Relaxed structures: amorphous Al62Si32Zr6 oxide

A learned potential made each cell by melting and quenching, and DFT then relaxed it at 0 K.

A cell of the glass, with its volume free (Al24O64Si12Zr2), relaxed in r2SCAN+rVV10:
102
Lattice="10.6383 0 0 0 10.6383 0 0 0 10.6383" pbc="T T T"
Zr 2.577 4.654 0.028
Al 7.901 6.573 0.06
O 2.24 0.628 0.267
O 3.79 8.425 0.38
Si 3.335 1.731 0.545
O 6.55 3.502 0.524
Al 10.251 4.414 0.468
Al 2.099 7.952 0.614
O 8.727 8.262 0.624
O 4.809 1.131 0.839
O 10.227 10.426 0.774
Si 5.263 8.128 0.883
Si 6.166 0.314 0.998
O 3.883 5.021 1.326
O 9.118 3.55 1.472
O 0.871 5.096 1.491
O 7.509 5.689 1.547
Si 9.885 9.041 1.501
Si 7.619 4.01 1.63
O 5.887 9.473 1.606
O 0.539 8.069 1.702
O 2.85 2.738 1.757
O 7.25 0.939 2.004
O 5.268 6.956 2.007
O 2.623 7.307 2.508
Al 3.807 5.97 2.743
Al 6.436 5.943 2.958
O 9.1 9.353 2.994
O 7.013 3.988 3.146
Zr 0.794 6.238 3.14
Al 7.927 0.085 3.332
Si 2.791 3.218 3.343
O 9.557 6.605 3.416
O 1.769 10.186 3.486
O 2.446 4.841 3.551
O 6.998 7.389 3.823
Al 2.6 8.677 3.753
O 4.375 8.817 3.849
O 1.642 2.249 3.951
O 5.038 5.597 4.011
Al 8.693 7.905 4.145
O 4.148 3.042 4.176
Si 5.832 8.476 4.404
Al 7.697 3.035 4.507
O 7.015 9.664 4.514
Si 1.799 0.751 4.568
O 8.05 1.313 4.564
O 1.405 7.724 4.717
O 9.217 3.771 4.803
O 3.28 0.533 5.211
Al 4.908 4.261 5.162
O 6.431 3.454 5.672
O 0.37 5.526 5.675
O 0.829 0.691 5.822
O 5.8 0.857 5.837
O 9.204 7.805 5.84
O 5.51 7.874 5.857
Al 7.495 0.24 6.027
Si 9.68 4.505 6.111
Al 0.329 7.412 6.113
Si 4.304 0.62 6.391
O 9.13 10.253 6.398
O 4.332 4.767 6.735
O 8.541 5.251 6.943
Al 6.11 2.346 7.017
Al 0.096 10.513 7.108
O 10.503 3.643 7.246
O 4.267 1.989 7.288
Al 1.289 5.119 7.258
Si 5.418 8.673 7.265
Al 8.681 8.798 7.35
O 6.913 9.363 7.328
O 4.316 9.887 7.268
O 7.528 1.397 7.43
O 2.355 6.622 7.42
O 0.508 8.752 7.359
Al 4.043 6.156 7.828
O 2.173 3.689 7.851
O 0.071 6.334 8.011
Al 3.964 3.505 8.299
O 4.964 7.544 8.268
Al 0.776 2.727 8.472
O 5.872 3.257 8.55
Al 8.969 5.933 8.502
O 0.527 0.931 8.587
Al 1.272 7.554 8.7
O 8.39 7.633 8.695
O 8.938 10.066 8.906
Al 8.067 0.99 9.041
O 3.947 5.087 9.193
O 7.345 5.291 9.386
O 8.29 2.673 9.495
Si 7.026 3.708 9.602
O 3.424 2.753 9.918
O 1.318 8.928 9.861
Al 7.823 9.011 9.87
O 0.658 3.507 10.037
O 1.888 6.564 10.134
O 6.926 0.037 10.172
Al 0.84 10.604 10.169
O 9.485 5.76 10.272
O 6.496 7.797 10.457

A cell of the glass, with its volume free (Al22O61Si12Zr2), relaxed in r2SCAN+rVV10:
97
Lattice="10.6038 0 0 0 10.6038 0 0 0 10.6038" pbc="T T T"
Si 0.046 4.163 0.078
O 6.56 4.552 0.162
Al 5.212 1.735 0.294
O 0.548 2.672 0.338
Si 0.359 9.024 0.546
O 3.49 1.345 0.635
O 10.443 0.03 0.704
O 7.003 1.402 0.707
O 1.948 9.322 0.758
O 8.077 6.067 1.246
Al 3.775 5.708 1.504
O 0.042 7.746 1.464
O 10.354 4.786 1.598
Al 6.875 4.91 1.867
O 2.76 4.4 2.01
Al 9.647 6.453 2.029
Si 10.477 0.811 2.201
O 5.332 2.142 2.213
O 3.216 7.193 2.247
Al 2.812 8.915 2.182
O 4.272 9.975 2.348
O 1.47 1.131 2.37
Al 7.217 1.687 2.448
O 9.332 1.975 2.438
O 5.355 5.536 2.551
O 7.082 10.239 2.589
Zr 3.472 1.554 2.744
O 7.599 3.65 2.856
O 5.907 7.981 2.868
Si 5.669 9.548 3.082
O 10.03 10.156 3.092
Al 9.631 3.738 3.157
O 8.717 7.747 3.161
Al 8.525 9.45 3.368
Si 2.076 4.295 3.459
O 9.42 5.542 3.609
O 0.697 3.438 3.666
Si 5.61 6.669 3.781
O 2.124 8.763 3.88
Al 2.78 7.116 4.05
O 2.949 3.062 4.159
O 1.88 5.681 4.226
O 7.152 1.556 4.29
Si 8.578 6.685 4.394
O 7.005 6.269 4.485
O 3.196 0.579 4.562
Al 7.44 3.248 4.672
O 4.364 6.887 4.734
O 5.549 9.894 4.667
Al 1.42 2.313 4.944
O 9.163 3.477 5.03
O 0.659 0.821 5.108
O 8.131 9.54 5.059
Al 1.662 10.011 5.168
Al 6.987 0.283 5.537
O 6.213 3.938 5.592
O 9.25 7.153 5.729
Al 4.256 10.499 5.792
O 1.321 3.308 6.391
O 0.462 9.231 6.392
Al 9.342 9.627 6.381
O 2.946 9.556 6.483
Al 9.966 4.002 6.638
O 5.604 0.584 6.691
O 8.403 0.611 6.677
O 8.373 5.003 7.07
O 3.928 2.544 7.154
Al 6.785 4.29 7.153
O 0.1 5.574 7.443
Al 9.135 6.569 7.379
Si 2.535 3.268 7.565
O 9.716 2.674 7.693
O 8.749 8.551 7.68
Al 1.708 9.043 7.726
O 7.018 2.58 7.836
Si 8.488 1.726 7.906
O 2.667 4.871 7.905
Al 5.308 1.798 8.039
O 1.794 7.387 8.3
O 5.915 5.155 8.381
Si 1.447 5.828 8.422
O 2.015 2.467 8.839
O 1.612 10.305 8.896
O 8.581 0.794 9.182
O 8.49 6.754 9.158
Si 8.699 8.41 9.304
O 5.59 0.648 9.423
O 4.914 3.018 9.631
Si 5.244 4.604 9.722
O 10.23 8.642 9.751
O 9.213 4.191 9.944
O 1.014 5.268 9.911
Al 7.22 0.215 10.041
Zr 1.694 1.136 10.228
Al 8.059 5.399 10.181
O 7.569 9.107 10.179
O 4.21 5.562 10.468

A cell of the glass, with its volume free (Al22O61Si11Zr3), relaxed in r2SCAN+rVV10:
97
Lattice="10.7119 0 0 0 10.7119 0 0 0 10.7119" pbc="T T T"
Zr 3.587 1.465 0.129
Al 6.185 10.246 0.242
O 3.278 10.253 0.36
O 5.211 3.051 0.489
O 6.862 5.239 0.772
Al 9.083 9.479 0.944
O 0.67 10.411 0.866
O 10.427 2.07 1.023
Si 8.257 4.524 1.006
O 7.277 8.967 0.989
O 1.146 5.818 1.097
O 9.902 7.961 1.06
O 1.904 8.162 1.182
O 5.336 0.722 1.31
Al 1.169 3.006 1.291
Si 2.063 9.757 1.284
O 7.763 2.919 1.421
Zr 4.935 5.367 1.47
Si 0.555 7.333 1.523
O 2.444 1.884 1.82
O 5.354 7.261 1.942
Al 9.013 1.792 2.041
Al 6.046 2.277 1.992
O 8.723 0.059 2.209
O 9.082 5.188 2.249
Si 6.6 8.161 2.374
O 3.319 5.212 2.624
O 0.793 3.831 2.885
O 2.344 10.132 2.899
O 5.264 3.512 3.045
Al 1.667 5.451 2.994
O 0.597 6.982 3.098
O 7.713 7.245 3.133
O 6.26 9.46 3.243
Al 2.429 1.179 3.522
O 6.956 1.609 3.474
O 9.266 2.622 3.631
Si 8.391 5.838 3.607
Al 7.494 10.605 3.636
Si 0.056 3.018 4.138
O 7.377 4.684 4.106
O 3.051 2.659 4.233
O 0.769 1.539 4.257
Si 4.418 3.45 4.447
Al 7.625 2.988 4.458
Al 2.469 9.238 4.507
O 3.541 7.945 4.55
O 1.776 5.738 4.728
O 9.482 6.113 4.763
Al 0.349 6.854 4.954
O 8.273 10.223 5.069
O 2.663 0.178 5.197
Al 3.336 6.388 5.182
O 0.868 8.613 5.217
O 4.311 4.884 5.269
O 5.12 2.531 5.632
O 0.011 3.662 5.562
Al 1.214 0.965 5.933
O 7.676 2.905 6.171
Al 8.069 9.303 6.482
O 0.485 6.327 6.739
O 0.078 10.706 6.713
Si 0.254 9.11 6.761
Al 10.427 4.783 6.86
O 9.515 8.47 6.935
Zr 4.083 1.568 7.026
O 3.328 6.403 7.011
O 6.581 8.477 6.989
O 4.88 10.513 7.145
O 2.055 1.83 7.153
Al 4.324 4.927 7.165
Si 7.355 3.937 7.352
O 6.03 4.814 7.406
O 8.82 4.662 7.636
Al 1.794 6.944 7.781
O 1.432 8.643 7.757
O 7.533 10.554 7.804
Si 6.035 9.667 7.921
O 3.392 3.693 7.967
O 0.357 3.859 8.262
Al 1.835 2.966 8.563
O 7.385 3.084 8.791
O 4.703 1.699 9.049
Al 9.44 3.548 9.029
Al 8.406 0.598 9.104
O 9.7 1.79 9.128
O 1.564 6.202 9.295
O 5.678 9.493 9.476
O 1.71 1.545 9.763
Al 6.154 2.397 9.821
O 9.407 10.302 10.136
Al 0.093 0.85 10.332
O 7.114 0.947 10.263
O 9.291 4.386 10.516
Si 2.181 5.46 10.528
O 1.954 3.816 10.603
O 3.756 5.717 10.639

A cell of the glass, with its volume free (Al24O64Si12Zr2), relaxed in r2SCAN+rVV10:
102
Lattice="10.6246 0 0 0 10.6246 0 0 0 10.6246" pbc="T T T"
Al 8.07 4.731 0.239
O 1.532 6.427 0.286
O 0.264 4.054 0.429
O 6.656 9.393 0.436
Al 7.272 0.342 0.539
Al 4.728 3.782 0.46
O 10.528 9.09 0.477
O 4.005 0.273 0.762
O 6.54 4.036 0.868
O 3.26 4.54 0.991
Si 6.337 7.948 0.97
O 2.319 8.793 1.338
Si 2.219 5.588 1.572
O 8.896 5.378 1.729
O 4.892 8.007 1.65
O 4.885 2.545 1.772
Si 3.942 1.227 2.031
Al 10.112 4.101 1.996
O 7.216 1.136 2.123
O 7.53 7.734 2.143
Al 6.771 2.899 2.232
Al 10.563 9.588 2.2
O 2.412 1.698 2.343
Si 3.428 8.102 2.296
O 10.578 0.783 2.425
O 8.673 2.992 2.4
O 0.97 5.215 2.545
O 3.005 6.577 2.572
O 8.815 9.921 2.863
Al 8.807 1.266 3.044
Al 8.289 6.233 3.139
Si 1.069 1.701 3.189
O 6.683 5.549 3.207
O 0.385 3.148 3.308
Si 7.658 8.875 3.378
O 4.509 0.686 3.451
O 0.593 8.669 3.632
O 3.476 8.725 3.818
O 6.286 9.381 3.878
O 6.044 3.208 4.04
O 9.844 5.893 4.185
Al 0.598 4.696 4.262
O 8.455 7.822 4.345
Si 6.07 4.845 4.483
O 1.107 1.164 4.712
Al 4.934 1.949 4.695
Al 10.174 7.599 4.707
Al 4.778 9.818 4.735
O 8.889 1.693 4.789
Al 2.027 8.791 5.019
O 4.67 5.321 5.058
O 3.362 2.349 5.33
O 1.657 5.341 5.463
O 2.933 10.291 5.518
O 7.242 5.152 5.568
O 5.516 0.691 5.678
Si 2.37 1.167 5.75
O 10.528 3.683 5.784
Si 9.431 2.491 6.055
O 0.482 8.184 6.058
O 5.147 8.965 6.367
Zr 3.396 5.859 6.535
O 2.811 7.947 6.464
Si 8.039 5.004 6.923
O 8.309 3.371 6.984
Al 0.544 4.961 6.987
O 9.449 5.877 7.054
Al 5.875 10.387 7.1
O 1.815 1.199 7.264
O 9.858 1.565 7.342
O 3.599 4.097 7.444
O 7.441 0.24 7.575
Al 1.278 7.844 7.7
O 5.882 2.69 7.829
O 1.698 6.081 7.764
Al 3.952 8.64 7.771
Si 0.505 0.84 8.149
O 7.253 5.749 8.129
O 4.588 6.956 8.069
O 0.128 9.919 8.359
Si 4.597 3.411 8.465
O 4.636 10.261 8.461
Zr 7.611 1.826 8.622
O 0.306 4.227 8.573
Al 8.973 6.919 8.625
O 8.323 8.45 8.891
O 2.437 8.557 8.94
Al 5.79 6.189 9.037
O 0.122 7.366 9.043
O 5.087 4.634 9.483
O 0.605 1.564 9.566
Al 9.473 9.543 9.591
O 3.996 2.469 9.676
Al 10.387 3.037 9.747
Al 4.59 0.76 9.834
Al 0.332 5.587 9.837
O 8.612 3.206 9.917
O 9.142 5.765 9.915
O 8.687 0.422 10.128
O 6.261 1.298 10.093
Al 1.468 8.245 10.47
O 6.446 6.726 10.552

A cell of the glass, with its volume free (Al22O61Si12Zr2), relaxed in r2SCAN+rVV10:
97
Lattice="10.4606 0 0 0 10.4606 0 0 0 10.4606" pbc="T T T"
O 2.632 1.221 0.015
Si 4.218 1.18 0.04
O 2.188 4.042 0.159
O 4.357 8.249 0.289
O 10.167 5.215 0.411
O 6.807 9.076 0.391
O 4.796 2.618 0.479
Al 1.613 2.413 0.846
Si 7.397 5.166 0.778
Al 3.105 5.389 0.772
O 7.917 6.69 0.895
O 9.649 0.889 0.997
Si 1.506 8.174 1.209
Si 5.398 9.041 1.199
O 4.808 0.16 1.333
O 5.903 5.137 1.308
O 2.175 6.697 1.277
O 7.225 0.706 1.837
Al 5.103 3.676 1.768
O 8.286 4.336 1.949
Si 9.958 4.66 1.889
O 0.083 8.16 2
O 2.485 9.207 1.983
O 0.456 3.386 2.238
Si 8.71 0.941 2.292
O 3.709 4.596 2.347
O 2.015 1.634 2.444
O 5.736 8.347 2.625
Al 2.821 0.111 2.932
Al 5.85 0.957 2.879
O 6.004 2.776 2.941
O 10.101 5.627 3.192
O 9.539 0.005 3.334
O 8.829 2.28 3.317
Al 9.744 8.734 3.374
Al 7.498 3.528 3.646
O 4.342 0.415 3.797
Zr 0.576 1.941 3.897
Al 3.646 5.026 4.076
O 8.418 7.826 4.139
O 1.58 0.055 4.235
Zr 6.408 7.331 4.21
O 6.733 0.38 4.333
O 6.838 5.111 4.414
O 1.982 5.209 4.437
Si 0.419 5.17 4.52
O 4.477 6.434 4.697
O 0.05 8.663 5.028
O 10.294 3.746 5.116
O 2.095 2.445 5.169
O 4.425 3.734 5.161
O 7.249 2.845 5.34
Al 5.287 10.424 5.337
O 5.335 8.635 5.39
Si 1.401 9.486 5.464
Al 7.658 1.137 5.612
O 2.622 8.529 5.632
O 10.395 6.118 5.779
Al 6.153 4.153 5.888
Al 9.295 7.599 5.878
O 9.326 0.796 6
Si 3.413 2.689 6.039
Al 3.934 7.526 6.053
O 4.293 1.313 6.356
O 7.669 7.281 6.454
O 6.541 0.373 6.77
O 1.218 10.4 6.779
Al 10.068 3.865 6.931
O 2.804 6.264 7.016
O 5.555 5.386 7.094
Si 10.411 0.84 7.206
Al 1.07 6.438 7.205
O 8.434 4.16 7.433
O 0.252 2.368 7.473
O 3.291 3.479 7.453
Al 6.384 6.931 7.498
O 0.079 7.864 7.478
O 4.772 7.752 7.672
Al 5.498 1.355 7.753
O 6.13 3.026 7.781
Al 3.872 5.068 7.854
O 0.58 4.955 8.072
Si 7.54 3.408 8.561
O 10.042 0.122 8.659
Al 10.409 8.804 8.995
O 8.116 2.013 9.087
O 4.904 0.636 9.169
O 6.504 7.062 9.258
Al 4.671 7.339 9.379
O 8.849 8.291 9.434
O 3.918 5.738 9.55
Al 0.678 4.317 9.729
Al 9.544 1.412 9.835
O 7.453 4.447 9.806
O 0.28 2.651 10.058
O 1.23 8.527 10.091
Si 7.611 7.834 10.245

A cell of the glass, with its volume free (Al24O64Si12Zr2), relaxed in r2SCAN+rVV10:
102
Lattice="11.0908 0 0 0 11.0908 0 0 0 11.0908" pbc="T T T"
Al 3.155 5.5 0.014
Al 7.412 2.202 0.302
O 8.555 9.606 0.325
Si 1.629 2.801 0.555
Si 8.806 5.124 0.585
O 2.074 4.357 0.68
O 0.845 10.951 0.743
O 4.498 6.418 0.765
O 3.903 9.19 0.845
O 7.351 5.643 0.916
O 5.024 3.807 1.075
Al 5.746 5.438 1.366
Al 0.638 9.269 1.382
O 9.662 4.658 1.942
Si 8.706 9.741 1.946
O 1.526 2.013 1.972
O 7.392 2.711 2.05
O 10.316 10.056 2.178
Al 0.282 0.724 2.286
O 1.812 8.544 2.346
Si 3.381 9.027 2.36
O 7.676 10.886 2.367
Al 9.055 3.064 2.521
O 9.942 1.601 2.924
O 8.574 8.388 2.859
O 3.498 10.533 2.917
Zr 5.543 3.208 3.05
O 5.609 5.345 3.119
O 4.233 7.999 3.248
O 3.507 3.187 3.327
O 5.319 1.275 3.479
O 1.041 4.57 3.466
Al 10.482 5.025 3.581
Al 6.668 0.102 3.74
O 1.084 0.236 3.83
Zr 3.07 1.043 3.857
Al 4.595 6.538 4.016
O 10.177 6.633 4.023
Si 2.463 4.238 4.097
O 9.44 3.663 4.174
Si 9.416 8.022 4.233
O 3.292 5.523 4.538
O 7.689 1.388 4.615
O 6.429 9.81 4.683
Al 9.427 1.968 4.796
O 10.344 9.22 4.758
O 6.25 3.617 5.144
Al 0.19 10.588 5.147
O 2.2 3.184 5.353
O 5.66 6.851 5.406
O 8.309 7.776 5.437
O 3.594 0.451 5.59
O 10.433 0.968 5.821
Si 6.982 2.281 5.846
Al 6.308 8.548 5.832
Al 6.179 5.243 6.093
O 8.423 2.752 6.429
O 0.004 3.959 6.549
O 7.814 5.476 6.636
O 6.027 1.388 6.717
O 1 10.526 6.714
Al 4.796 0.156 6.818
Si 1.525 3.518 6.79
Si 8.308 6.988 6.911
O 5.388 9.599 7.062
Al 9.677 3.435 7.409
O 5.125 4.832 7.376
O 7.093 7.936 7.447
Al 0.155 0.877 7.535
O 1.563 2.102 7.62
O 2.48 4.53 7.629
O 9.553 7.005 7.877
Al 2.229 10.153 7.888
O 3.628 0.087 8.19
Si 3.963 4.226 8.235
O 10.086 1.928 8.354
O 2.035 8.601 8.508
Al 6.261 9.067 8.549
O 4.103 2.634 8.577
Al 2.755 1.491 8.912
O 9.685 4.281 8.912
O 1.344 0.217 9.06
Al 10.116 5.979 9.155
O 0.694 6.361 9.214
O 7.318 10.302 9.165
O 9.986 10.457 9.375
O 5.359 8.163 9.637
Si 1.448 7.664 9.654
O 4.068 4.651 9.84
Al 9.839 2.692 9.96
Si 8.548 10.622 10.114
Al 0.384 10.466 10.229
O 2.722 7.098 10.486
O 5.97 2 10.555
Al 4.557 2.952 10.561
O 8.652 1.134 10.658
O 2.864 2.137 10.666
O 0.642 8.709 10.717
O 9.601 6.158 10.8
O 0.227 2.608 10.86
Al 4.316 7.923 10.904
O 8.63 3.547 11.066
